Relaxed surfaces of Al6CuNi3 (P3m1)

Miller indices refer to the conventional cell with roughly a = 4.0 Å, c = 9.8 Å. A slab's termination, or an adsorbate's site, needn't be the most stable one. Unless it was free, the lattice is the bulk crystal's, which may come from another functional.

A (11-20) slab (30 Al, 5 Cu and 15 Ni atoms), relaxed in RPBE:
50
Lattice="7.1021 0 0 0 9.9303 0 0 0 22.3407" pbc="T T F"
Cu 2.385 0.719 7.037
Al 4.746 1.781 7.015
Al 7.069 9.771 6.968
Al 2.45 3.28 7.1
Al 0.009 4.987 7.052
Al 4.689 6.721 7.083
Al 2.404 8.147 7.069
Ni 4.706 9.242 7.128
Ni 4.739 4.266 7.155
Ni 2.378 5.698 7.157
Al 1.187 1.79 9.045
Cu 5.933 0.749 9.144
Al 5.912 3.271 9.086
Al 3.555 5.002 9.141
Al 1.183 6.73 9.088
Al 5.906 8.154 9.063
Ni 1.149 9.232 9.14
Al 3.535 9.79 9.115
Ni 1.173 4.238 9.154
Ni 5.937 5.718 9.157
Cu 2.351 0.757 11.17
Al 4.728 1.806 11.17
Al 2.356 3.268 11.17
Ni 4.735 4.245 11.17
Al 0.003 4.988 11.17
Ni 2.37 5.718 11.17
Al 4.749 6.742 11.17
Al 2.364 8.145 11.17
Ni 4.717 9.236 11.17
Al 7.087 9.729 11.17
Cu 5.933 0.749 13.197
Ni 1.173 4.238 13.187
Al 3.555 5.002 13.2
Ni 5.937 5.718 13.184
Ni 1.149 9.232 13.201
Al 3.535 9.79 13.226
Al 1.187 1.79 13.296
Al 5.912 3.271 13.255
Al 1.183 6.73 13.253
Al 5.906 8.154 13.278
Al 2.45 3.28 15.241
Ni 4.739 4.266 15.186
Ni 2.378 5.698 15.183
Ni 4.706 9.242 15.213
Cu 2.385 0.719 15.304
Al 4.746 1.781 15.326
Al 0.009 4.987 15.289
Al 4.689 6.721 15.258
Al 2.404 8.147 15.272
Al 7.069 9.771 15.372

A (11-20) slab with H added as an adsorbate (30 Al, 5 Cu, 1 H and 15 Ni atoms), relaxed in RPBE with the first 30 atoms held:
51
Lattice="7.1021 0 0 0 9.9303 0 0 0 22.3407" pbc="T T F"
Al 7.069 9.771 5.718
Cu 2.385 0.719 5.787
Al 4.746 1.781 5.765
Al 2.45 3.28 5.85
Al 0.009 4.987 5.802
Al 4.689 6.721 5.833
Al 2.404 8.147 5.819
Ni 4.739 4.266 5.905
Ni 2.378 5.698 5.907
Ni 4.706 9.242 5.878
Al 1.187 1.79 7.795
Al 5.912 3.271 7.836
Al 1.183 6.73 7.838
Al 5.906 8.154 7.813
Cu 5.933 0.749 7.894
Ni 1.173 4.238 7.904
Al 3.555 5.002 7.891
Ni 5.937 5.718 7.907
Ni 1.149 9.232 7.89
Al 3.535 9.79 7.865
Cu 2.351 0.757 9.92
Al 4.728 1.806 9.92
Al 2.356 3.268 9.92
Ni 4.735 4.245 9.92
Al 0.003 4.988 9.92
Ni 2.37 5.718 9.92
Al 4.749 6.742 9.92
Al 2.364 8.145 9.92
Ni 4.717 9.236 9.92
Al 7.087 9.729 9.92
Ni 1.18 4.236 11.95
Al 3.555 5.001 11.931
Cu 5.919 0.755 11.955
Al 1.162 1.781 12.016
Al 5.898 3.282 12.015
Ni 5.928 5.72 11.951
Al 1.19 6.72 12.005
Al 5.923 8.16 12.002
Ni 1.151 9.229 11.955
Al 3.532 9.787 11.971
Al 2.426 3.247 13.936
Cu 2.378 0.714 14.045
Ni 4.706 4.293 13.988
Al 0.011 4.987 14.041
Ni 2.407 5.664 13.976
Al 4.712 6.747 13.965
Al 2.394 8.141 14.025
Ni 4.697 9.235 13.956
Al 4.742 1.778 14.089
Al 7.06 9.765 14.118
H 3.687 5.204 14.969

A (11-20) slab with H added as an adsorbate (30 Al, 5 Cu, 1 H and 15 Ni atoms), relaxed in RPBE with the first 30 atoms held:
51
Lattice="7.1021 0 0 0 9.9303 0 0 0 22.3407" pbc="T T F"
Al 7.069 9.771 5.718
Cu 2.385 0.719 5.787
Al 4.746 1.781 5.765
Al 2.45 3.28 5.85
Al 0.009 4.987 5.802
Al 4.689 6.721 5.833
Al 2.404 8.147 5.819
Ni 4.739 4.266 5.905
Ni 2.378 5.698 5.907
Ni 4.706 9.242 5.878
Al 1.187 1.79 7.795
Al 5.912 3.271 7.836
Al 1.183 6.73 7.838
Al 5.906 8.154 7.813
Cu 5.933 0.749 7.894
Ni 1.173 4.238 7.904
Al 3.555 5.002 7.891
Ni 5.937 5.718 7.907
Ni 1.149 9.232 7.89
Al 3.535 9.79 7.865
Cu 2.351 0.757 9.92
Al 4.728 1.806 9.92
Al 2.356 3.268 9.92
Ni 4.735 4.245 9.92
Al 0.003 4.988 9.92
Ni 2.37 5.718 9.92
Al 4.749 6.742 9.92
Al 2.364 8.145 9.92
Ni 4.717 9.236 9.92
Al 7.087 9.729 9.92
Cu 5.934 0.754 11.949
Ni 1.171 4.233 11.948
Ni 5.943 5.721 11.943
Ni 1.145 9.238 11.948
Al 1.192 1.793 12.046
Al 5.908 3.275 11.96
Al 3.573 4.978 11.959
Al 1.2 6.732 12
Al 5.916 8.152 12.013
Al 3.533 9.767 11.969
Ni 2.385 5.698 13.936
Al 4.661 6.731 13.945
Cu 2.376 0.721 14.047
Al 4.721 1.759 14.044
Al 2.474 3.288 13.986
Ni 4.815 4.234 14
Al 0.036 4.985 14.02
Al 2.398 8.151 14.029
Ni 4.705 9.237 13.958
Al 7.065 9.746 14.119
H 6.002 3.99 15.055

A (11-20) slab with H added as an adsorbate (30 Al, 5 Cu, 1 H and 15 Ni atoms), relaxed in RPBE with the first 30 atoms held:
51
Lattice="7.1021 0 0 0 9.9303 0 0 0 22.3407" pbc="T T F"
Al 7.069 9.771 5.718
Cu 2.385 0.719 5.787
Al 4.746 1.781 5.765
Al 2.45 3.28 5.85
Al 0.009 4.987 5.802
Al 4.689 6.721 5.833
Al 2.404 8.147 5.819
Ni 4.739 4.266 5.905
Ni 2.378 5.698 5.907
Ni 4.706 9.242 5.878
Al 1.187 1.79 7.795
Al 5.912 3.271 7.836
Al 1.183 6.73 7.838
Al 5.906 8.154 7.813
Cu 5.933 0.749 7.894
Ni 1.173 4.238 7.904
Al 3.555 5.002 7.891
Ni 5.937 5.718 7.907
Ni 1.149 9.232 7.89
Al 3.535 9.79 7.865
Cu 2.351 0.757 9.92
Al 4.728 1.806 9.92
Al 2.356 3.268 9.92
Ni 4.735 4.245 9.92
Al 0.003 4.988 9.92
Ni 2.37 5.718 9.92
Al 4.749 6.742 9.92
Al 2.364 8.145 9.92
Ni 4.717 9.236 9.92
Al 7.087 9.729 9.92
Cu 5.933 0.75 11.942
Ni 1.163 4.235 11.944
Ni 5.939 5.723 11.944
Al 1.178 6.722 11.948
Al 1.175 1.792 12.03
Al 5.891 3.274 12.002
Al 3.536 5.032 11.96
Al 5.898 8.153 12.035
Ni 1.149 9.225 11.965
Al 3.54 9.812 11.967
Al 2.462 3.27 13.939
Ni 4.723 4.269 13.943
Cu 2.376 0.723 14.045
Al 7.079 4.973 14.027
Ni 2.295 5.72 13.997
Al 4.67 6.714 14.007
Al 2.421 8.159 13.977
Ni 4.699 9.242 13.962
Al 4.742 1.779 14.076
Al 7.059 9.805 14.118
H 1.096 6.121 14.97

A (11-20) slab with N added as an adsorbate (30 Al, 5 Cu, 1 N and 15 Ni atoms), relaxed in RPBE with the first 30 atoms held:
51
Lattice="7.1021 0 0 0 9.9303 0 0 0 22.3407" pbc="T T F"
Al 7.069 9.771 5.718
Cu 2.385 0.719 5.787
Al 4.746 1.781 5.765
Al 2.45 3.28 5.85
Al 0.009 4.987 5.802
Al 4.689 6.721 5.833
Al 2.404 8.147 5.819
Ni 4.739 4.266 5.905
Ni 2.378 5.698 5.907
Ni 4.706 9.242 5.878
Al 1.187 1.79 7.795
Al 5.912 3.271 7.836
Al 1.183 6.73 7.838
Al 5.906 8.154 7.813
Cu 5.933 0.749 7.894
Ni 1.173 4.238 7.904
Al 3.555 5.002 7.891
Ni 5.937 5.718 7.907
Ni 1.149 9.232 7.89
Al 3.535 9.79 7.865
Cu 2.351 0.757 9.92
Al 4.728 1.806 9.92
Al 2.356 3.268 9.92
Ni 4.735 4.245 9.92
Al 0.003 4.988 9.92
Ni 2.37 5.718 9.92
Al 4.749 6.742 9.92
Al 2.364 8.145 9.92
Ni 4.717 9.236 9.92
Al 7.087 9.729 9.92
Ni 1.174 4.234 11.948
Al 3.544 4.986 11.931
Ni 5.935 5.726 11.935
Cu 5.931 0.759 11.972
Al 1.205 1.809 12.014
Al 5.909 3.283 12
Al 1.195 6.727 11.985
Al 5.93 8.156 12.008
Ni 1.119 9.246 11.985
Al 3.533 9.717 11.968
Ni 4.735 4.336 13.938
Ni 2.366 5.699 13.927
Al 4.623 6.738 13.912
Cu 2.504 0.78 14.014
Al 2.46 3.296 14.009
Al 0.004 5.008 14.042
Al 2.366 8.152 14.023
Ni 4.721 9.22 13.982
Al 0.191 0.007 14.19
Al 4.849 1.963 14.258
N 5.743 0.535 14.981

A (11-20) slab with N added as an adsorbate (30 Al, 5 Cu, 1 N and 15 Ni atoms), relaxed in RPBE with the first 30 atoms held:
51
Lattice="7.1021 0 0 0 9.9303 0 0 0 22.3407" pbc="T T F"
Al 7.069 9.771 5.718
Cu 2.385 0.719 5.787
Al 4.746 1.781 5.765
Al 2.45 3.28 5.85
Al 0.009 4.987 5.802
Al 4.689 6.721 5.833
Al 2.404 8.147 5.819
Ni 4.739 4.266 5.905
Ni 2.378 5.698 5.907
Ni 4.706 9.242 5.878
Al 1.187 1.79 7.795
Al 5.912 3.271 7.836
Al 1.183 6.73 7.838
Al 5.906 8.154 7.813
Cu 5.933 0.749 7.894
Ni 1.173 4.238 7.904
Al 3.555 5.002 7.891
Ni 5.937 5.718 7.907
Ni 1.149 9.232 7.89
Al 3.535 9.79 7.865
Cu 2.351 0.757 9.92
Al 4.728 1.806 9.92
Al 2.356 3.268 9.92
Ni 4.735 4.245 9.92
Al 0.003 4.988 9.92
Ni 2.37 5.718 9.92
Al 4.749 6.742 9.92
Al 2.364 8.145 9.92
Ni 4.717 9.236 9.92
Al 7.087 9.729 9.92
Ni 1.184 4.242 11.936
Al 3.566 5 11.944
Ni 5.937 5.687 11.9
Ni 1.146 9.24 11.925
Cu 5.928 0.73 11.975
Al 1.178 1.797 12.04
Al 5.915 3.266 11.977
Al 1.209 6.716 11.973
Al 3.504 9.841 11.966
Al 5.963 8.099 12.088
Ni 4.745 4.253 13.929
Ni 2.415 5.721 13.94
Al 4.692 1.836 14.04
Al 2.417 3.299 14.006
Al 0.032 4.958 14.026
Al 2.348 8.141 14.025
Ni 4.519 9.404 14.031
Cu 2.293 0.728 14.068
Al 4.739 6.632 14.141
N 5.902 8.087 14.141
Al 7.051 9.597 14.135

A (11-20) slab with N added as an adsorbate (30 Al, 5 Cu, 1 N and 15 Ni atoms), relaxed in RPBE with the first 30 atoms held:
51
Lattice="7.1021 0 0 0 9.9303 0 0 0 22.3407" pbc="T T F"
Al 7.069 9.771 5.718
Cu 2.385 0.719 5.787
Al 4.746 1.781 5.765
Al 2.45 3.28 5.85
Al 0.009 4.987 5.802
Al 4.689 6.721 5.833
Al 2.404 8.147 5.819
Ni 4.739 4.266 5.905
Ni 2.378 5.698 5.907
Ni 4.706 9.242 5.878
Al 1.187 1.79 7.795
Al 5.912 3.271 7.836
Al 1.183 6.73 7.838
Al 5.906 8.154 7.813
Cu 5.933 0.749 7.894
Ni 1.173 4.238 7.904
Al 3.555 5.002 7.891
Ni 5.937 5.718 7.907
Ni 1.149 9.232 7.89
Al 3.535 9.79 7.865
Cu 2.351 0.757 9.92
Al 4.728 1.806 9.92
Al 2.356 3.268 9.92
Ni 4.735 4.245 9.92
Al 0.003 4.988 9.92
Ni 2.37 5.718 9.92
Al 4.749 6.742 9.92
Al 2.364 8.145 9.92
Ni 4.717 9.236 9.92
Al 7.087 9.729 9.92
Cu 5.928 0.742 11.915
Ni 1.162 4.266 11.902
Al 3.534 4.98 11.945
Ni 5.915 5.718 11.929
Ni 1.179 9.225 11.949
Al 5.888 3.285 11.978
Al 1.187 6.723 11.966
Al 3.57 9.733 11.985
Al 1.136 1.831 12.1
Al 5.95 8.155 12.052
Ni 2.352 5.694 13.924
Ni 4.671 4.243 13.953
Al 7.057 5.025 14.023
Al 4.678 6.718 13.987
Al 2.399 8.103 13.993
Ni 4.84 9.278 13.969
Al 0.114 0.231 14.12
N 1.201 1.827 14.117
Al 4.875 1.835 14.132
Al 2.318 3.325 14.141
Cu 2.705 0.565 14.247

A (01-12) slab (18 Al, 3 Cu and 9 Ni atoms), relaxed in RPBE with the first 15 atoms held:
30
Lattice="4.1004 0 0 0 12.2086 0 0 0 21.7686" pbc="T T F"
Al 2.05 3.624 6.119
Al 0 9.566 6.129
Ni 0 4.906 6.362
Ni 2.05 10.95 6.367
Al 2.05 6.283 6.611
Al 0 12.207 6.689
Cu 2.05 1.307 7.243
Ni 0 7.43 7.308
Al 0 2.804 7.637
Al 2.05 8.89 7.698
Al 0 5.425 8.708
Al 2.05 11.446 8.768
Ni 0 0.808 9.1
Ni 2.05 6.896 9.111
Al 0 8.194 9.638
Al 2.05 1.93 9.746
Cu 0 3.376 10.202
Ni 2.05 9.474 10.2
Al 2.05 4.88 10.52
Al 0 10.956 10.551
Al 2.05 7.483 11.582
Al 0 1.329 11.652
Ni 2.05 2.847 11.998
Ni 0 8.92 11.994
Al 2.05 10.1 12.683
Al 0 3.925 12.79
Ni 0 11.453 12.933
Cu 2.05 5.321 13.017
Al 2.05 0.603 13.159
Al 0 6.78 13.157

A (01-12) slab with H added as an adsorbate (36 Al, 6 Cu, 1 H and 18 Ni atoms), relaxed in RPBE with the first 30 atoms held:
61
Lattice="8.2007 0 0 0 12.2086 0 0 0 21.7686" pbc="T T F"
Al 2.05 3.624 6.119
Al 6.151 3.624 6.119
Al 0 9.566 6.129
Al 4.1 9.566 6.129
Ni 0 4.906 6.362
Ni 4.1 4.906 6.362
Ni 2.05 10.95 6.367
Ni 6.151 10.95 6.367
Al 2.05 6.283 6.611
Al 6.151 6.283 6.611
Al 0 12.207 6.689
Al 4.1 12.207 6.689
Cu 2.05 1.307 7.243
Cu 6.151 1.307 7.243
Ni 0 7.43 7.308
Ni 4.1 7.43 7.308
Al 0 2.804 7.637
Al 4.1 2.804 7.637
Al 2.05 8.89 7.698
Al 6.151 8.89 7.698
Al 0 5.425 8.708
Al 4.1 5.425 8.708
Al 2.05 11.446 8.768
Al 6.151 11.446 8.768
Ni 0 0.808 9.1
Ni 4.1 0.808 9.1
Ni 2.05 6.896 9.111
Ni 6.151 6.896 9.111
Al 0 8.194 9.638
Al 4.1 8.194 9.638
Al 2.051 1.93 9.741
Al 6.15 1.93 9.74
Cu 0 3.375 10.199
Cu 4.101 3.378 10.202
Ni 2.042 9.472 10.21
Ni 6.158 9.471 10.209
Al 2.044 4.875 10.516
Al 6.157 4.876 10.517
Al 4.101 10.957 10.546
Al 8.2 10.951 10.528
Al -0.001 1.314 11.633
Al 4.102 1.326 11.64
Al 2.058 7.476 11.587
Al 6.141 7.479 11.592
Ni 2.048 2.831 11.998
Ni 6.153 2.83 11.998
Ni 4.096 8.909 12.003
Ni 8.199 8.922 12.044
Al 2.095 10.159 12.613
Al 6.105 10.156 12.612
Al -0.001 3.885 12.801
Al 4.1 3.902 12.791
Ni 0.002 11.414 12.944
Ni 4.099 11.479 12.943
Cu 2.054 5.294 13.008
Cu 6.144 5.293 13.009
Al 8.199 6.693 13.096
Al 2.049 0.628 13.164
Al 6.155 0.623 13.166
Al 4.098 6.749 13.152
H 0.18 9.808 13.453

A (01-12) slab with H added as an adsorbate (36 Al, 6 Cu, 1 H and 18 Ni atoms), relaxed in RPBE with the first 32 atoms held:
61
Lattice="8.2007 0 0 0 12.2086 0 0 0 21.7686" pbc="T T F"
Al 2.05 0.616 6.101
Al 6.151 0.616 6.101
Al 0 6.795 6.107
Al 4.1 6.795 6.107
Cu 2.05 5.336 6.246
Cu 6.151 5.336 6.246
Ni 0 11.466 6.332
Ni 4.1 11.466 6.332
Al 0 3.945 6.494
Al 4.1 3.945 6.494
Al 2.05 10.116 6.598
Al 6.151 10.116 6.598
Ni 2.05 2.859 7.271
Ni 6.151 2.859 7.271
Ni 0 8.933 7.279
Ni 4.1 8.933 7.279
Al 0 1.345 7.605
Al 4.1 1.345 7.605
Al 2.05 7.497 7.681
Al 6.151 7.497 7.681
Al 2.05 4.907 8.735
Al 6.151 4.907 8.735
Al 0 10.974 8.708
Al 4.1 10.974 8.708
Cu 0 3.366 9.088
Cu 4.1 3.366 9.088
Ni 2.05 9.468 9.086
Ni 6.151 9.468 9.086
Al 2.05 1.924 9.512
Al 6.151 1.924 9.512
Al 0 8.194 9.63
Al 4.1 8.194 9.63
Ni 0 0.798 10.185
Ni 4.1 0.799 10.188
Ni 2.042 6.889 10.165
Ni 6.158 6.891 10.164
Al -0.001 5.442 10.52
Al 4.101 5.441 10.534
Al 2.045 11.47 10.515
Al 6.156 11.47 10.515
Al -0.001 2.824 11.612
Al 4.101 2.815 11.618
Al 2.057 8.901 11.569
Al 6.142 8.9 11.572
Cu 2.049 1.327 12.036
Cu 6.152 1.328 12.037
Ni 4.098 7.444 11.965
Ni 8.199 7.429 12.007
Al 4.1 0.023 12.594
Al 0 0.051 12.615
Al 2.094 6.234 12.585
Al 6.106 6.234 12.583
Ni 4.099 4.89 12.902
Ni 0.001 4.951 12.912
Ni 2.049 10.971 12.907
Ni 6.15 10.972 12.907
Al 4.099 9.59 13.138
Al 8.199 9.631 13.1
Al 2.046 3.609 13.153
Al 6.156 3.612 13.155
H 0.103 6.567 13.426

A (01-12) slab with H added as an adsorbate (36 Al, 6 Cu, 1 H and 18 Ni atoms), relaxed in RPBE with the first 32 atoms held:
61
Lattice="8.2007 0 0 0 12.2086 0 0 0 21.7686" pbc="T T F"
Al 2.05 0.616 6.101
Al 6.151 0.616 6.101
Al 0 6.795 6.107
Al 4.1 6.795 6.107
Cu 2.05 5.336 6.246
Cu 6.151 5.336 6.246
Ni 0 11.466 6.332
Ni 4.1 11.466 6.332
Al 0 3.945 6.494
Al 4.1 3.945 6.494
Al 2.05 10.116 6.598
Al 6.151 10.116 6.598
Ni 2.05 2.859 7.271
Ni 6.151 2.859 7.271
Ni 0 8.933 7.279
Ni 4.1 8.933 7.279
Al 0 1.345 7.605
Al 4.1 1.345 7.605
Al 2.05 7.497 7.681
Al 6.151 7.497 7.681
Al 2.05 4.907 8.735
Al 6.151 4.907 8.735
Al 0 10.974 8.708
Al 4.1 10.974 8.708
Cu 0 3.366 9.088
Cu 4.1 3.366 9.088
Ni 2.05 9.468 9.086
Ni 6.151 9.468 9.086
Al 2.05 1.924 9.512
Al 6.151 1.924 9.512
Al 0 8.194 9.63
Al 4.1 8.194 9.63
Ni 0.005 0.802 10.178
Ni 4.101 0.806 10.165
Ni 2.05 6.876 10.151
Ni 6.148 6.894 10.164
Al -0.001 5.442 10.542
Al 4.1 5.445 10.544
Al 6.163 11.477 10.505
Al 2.047 11.457 10.552
Al 2.052 8.893 11.533
Al 0.003 2.808 11.631
Al 4.106 2.809 11.626
Al 6.135 8.904 11.57
Cu 2.055 1.32 12.037
Cu 6.162 1.317 12.041
Ni 4.097 7.447 11.966
Ni 8.199 7.439 11.961
Al 4.1 12.196 12.533
Al 0.021 12.191 12.572
Al 2.052 6.302 12.66
Al 6.149 6.293 12.656
Ni 0.001 4.92 12.899
Ni 4.103 4.917 12.899
Ni 6.144 10.953 12.898
Ni 2.061 10.877 13.04
Al 2.052 3.64 13.146
Al 6.153 3.632 13.147
Al 8.191 9.561 13.131
Al 4.088 9.555 13.202
H 2.653 10.017 14.271

A (01-12) slab with N added as an adsorbate (36 Al, 6 Cu, 1 N and 18 Ni atoms), relaxed in RPBE with the first 30 atoms held:
61
Lattice="8.2007 0 0 0 12.2086 0 0 0 21.7686" pbc="T T F"
Al 2.05 3.624 6.119
Al 6.151 3.624 6.119
Al 0 9.566 6.129
Al 4.1 9.566 6.129
Ni 0 4.906 6.362
Ni 4.1 4.906 6.362
Ni 2.05 10.95 6.367
Ni 6.151 10.95 6.367
Al 2.05 6.283 6.611
Al 6.151 6.283 6.611
Al 0 12.207 6.689
Al 4.1 12.207 6.689
Cu 2.05 1.307 7.243
Cu 6.151 1.307 7.243
Ni 0 7.43 7.308
Ni 4.1 7.43 7.308
Al 0 2.804 7.637
Al 4.1 2.804 7.637
Al 2.05 8.89 7.698
Al 6.151 8.89 7.698
Al 0 5.425 8.708
Al 4.1 5.425 8.708
Al 2.05 11.446 8.768
Al 6.151 11.446 8.768
Ni 0 0.808 9.1
Ni 4.1 0.808 9.1
Ni 2.05 6.896 9.111
Ni 6.151 6.896 9.111
Al 0 8.194 9.638
Al 4.1 8.194 9.638
Al 2.048 1.938 9.731
Al 6.153 1.938 9.731
Cu 0 3.397 10.231
Cu 4.1 3.361 10.187
Ni 2.043 9.476 10.202
Ni 6.158 9.476 10.202
Al 2.08 4.877 10.527
Al 6.121 4.877 10.527
Al 0 10.945 10.538
Al 4.1 10.958 10.551
Al 0 1.297 11.611
Al 2.074 7.484 11.57
Al 6.127 7.484 11.57
Al 4.1 1.334 11.656
Ni 2.05 2.832 11.979
Ni 6.15 2.833 11.979
Ni 0 8.941 12.004
Ni 4.1 8.934 11.993
Al 2.06 10.12 12.675
Al 6.141 10.12 12.675
Al 4.1 3.955 12.773
Al 0 3.728 12.931
Ni 0 11.455 12.928
Ni 4.1 11.464 12.941
Cu 2.012 5.339 13.041
Cu 6.188 5.339 13.04
Al 2.044 0.624 13.165
Al 6.157 0.624 13.164
Al 4.1 6.773 13.173
Al 0 7.027 13.312
N 8.199 5.308 13.87

A (01-12) slab with N added as an adsorbate (36 Al, 6 Cu, 1 N and 18 Ni atoms), relaxed in RPBE with the first 30 atoms held:
61
Lattice="8.2007 0 0 0 12.2086 0 0 0 21.7686" pbc="T T F"
Al 2.05 3.624 6.119
Al 6.151 3.624 6.119
Al 0 9.566 6.129
Al 4.1 9.566 6.129
Ni 0 4.906 6.362
Ni 4.1 4.906 6.362
Ni 2.05 10.95 6.367
Ni 6.151 10.95 6.367
Al 2.05 6.283 6.611
Al 6.151 6.283 6.611
Al 0 12.207 6.689
Al 4.1 12.207 6.689
Cu 2.05 1.307 7.243
Cu 6.151 1.307 7.243
Ni 0 7.43 7.308
Ni 4.1 7.43 7.308
Al 0 2.804 7.637
Al 4.1 2.804 7.637
Al 2.05 8.89 7.698
Al 6.151 8.89 7.698
Al 0 5.425 8.708
Al 4.1 5.425 8.708
Al 2.05 11.446 8.768
Al 6.151 11.446 8.768
Ni 0 0.808 9.1
Ni 4.1 0.808 9.1
Ni 2.05 6.896 9.111
Ni 6.151 6.896 9.111
Al 0 8.194 9.638
Al 4.1 8.194 9.638
Al 2.05 1.949 9.722
Al 6.151 1.948 9.728
Cu 0 3.387 10.197
Cu 4.101 3.387 10.197
Ni 2.05 9.475 10.219
Ni 6.151 9.467 10.191
Al 2.05 4.876 10.491
Al 6.151 4.889 10.521
Al 4.117 10.949 10.567
Al 8.184 10.949 10.567
Al 4.116 1.336 11.613
Al 8.185 1.336 11.613
Al 2.05 7.443 11.554
Al 6.151 7.488 11.601
Ni 6.151 2.848 11.996
Ni 2.05 2.905 11.988
Ni 4.113 8.9 11.974
Ni 8.188 8.9 11.974
Al 6.151 10.194 12.609
Al 2.05 9.899 12.731
Al 4.114 3.953 12.769
Al 8.187 3.953 12.769
Cu 2.05 5.332 13.01
Cu 6.151 5.335 13.03
Ni 0.094 11.517 12.981
Ni 4.006 11.517 12.981
Al 6.151 0.607 13.136
Al 0.005 6.796 13.177
Al 4.095 6.796 13.177
Al 2.05 0.991 13.299
N 2.05 11.443 13.722

A (01-12) slab with N added as an adsorbate (36 Al, 6 Cu, 1 N and 18 Ni atoms), relaxed in RPBE with the first 32 atoms held:
61
Lattice="8.2007 0 0 0 12.2086 0 0 0 21.7686" pbc="T T F"
Al 2.05 0.616 6.101
Al 6.151 0.616 6.101
Al 0 6.795 6.107
Al 4.1 6.795 6.107
Cu 2.05 5.336 6.246
Cu 6.151 5.336 6.246
Ni 0 11.466 6.332
Ni 4.1 11.466 6.332
Al 0 3.945 6.494
Al 4.1 3.945 6.494
Al 2.05 10.116 6.598
Al 6.151 10.116 6.598
Ni 2.05 2.859 7.271
Ni 6.151 2.859 7.271
Ni 0 8.933 7.279
Ni 4.1 8.933 7.279
Al 0 1.345 7.605
Al 4.1 1.345 7.605
Al 2.05 7.497 7.681
Al 6.151 7.497 7.681
Al 2.05 4.907 8.735
Al 6.151 4.907 8.735
Al 0 10.974 8.708
Al 4.1 10.974 8.708
Cu 0 3.366 9.088
Cu 4.1 3.366 9.088
Ni 2.05 9.468 9.086
Ni 6.151 9.468 9.086
Al 2.05 1.924 9.512
Al 6.151 1.924 9.512
Al 0 8.194 9.63
Al 4.1 8.194 9.63
Ni 0 0.798 10.188
Ni 4.1 0.804 10.183
Ni 2.046 6.88 10.158
Ni 6.155 6.88 10.158
Al 0 5.438 10.524
Al 4.1 5.446 10.54
Al 2.067 11.467 10.529
Al 6.134 11.466 10.53
Al 2.068 8.89 11.548
Al 6.133 8.89 11.548
Al 0 2.839 11.617
Al 4.1 2.822 11.632
Cu 2.088 1.342 12.004
Cu 6.113 1.342 12.004
Ni 0 7.384 11.951
Ni 4.1 7.434 11.966
Al 4.101 12.119 12.54
Al 0 0.209 12.595
Al 2.061 6.27 12.645
Al 6.14 6.27 12.645
Ni 0 4.909 12.893
Ni 4.1 4.913 12.907
Ni 1.964 10.907 12.968
Ni 6.236 10.906 12.969
Al 2.051 3.62 13.163
Al 6.15 3.62 13.164
Al 4.1 9.566 13.151
Al 0.001 9.24 13.286
N 0 10.989 13.74
